Relaxed structures from a DFT study of anatase TiO2; (101) film at 0% biaxial strain

They can include metastable forms, forms that only their symmetry keeps from distorting, and reference structures, such as a clean host or a free molecule. Many lattices were held, and may come from another functional. Learned potentials proposed many of the starting structures, and made any amorphous part.

A crystal, started in the anatase structure (TiO2), relaxed in PBEsol while clamped as a (101) film:
{"group": "C2/m", "cell": {"a": 10.27, "b": 3.77, "c": 3.77, "beta": 111.53}, "sites": [["O", "4i", 0.0825, 0, 0.8325], ["O", "4i", 0.1675, 0.5, 0.4174], ["Ti", "4i", 0.125, 0, 0.3749]]}

A crystal, started in the anatase structure (TiO2), relaxed in r2SCAN+rVV10 while clamped as a (101) film:
{"group": "I4_1/amd", "origin": 2, "cell": {"a": 3.775, "c": 9.528}, "sites": [["O", "8e", 0, 0.25, 0.083], ["Ti", "4a", 0, 0.25, 0.875]]}

A crystal, started in the anatase structure (TiO2), relaxed in LDA while clamped as a (101) film:
{"group": "C2/m", "cell": {"a": 10.174, "b": 3.742, "c": 3.742, "beta": 111.58}, "sites": [["O", "4i", 0.083, 0, 0.8329], ["O", "4i", 0.167, 0.5, 0.4169], ["Ti", "4i", 0.125, 0, 0.3749]]}
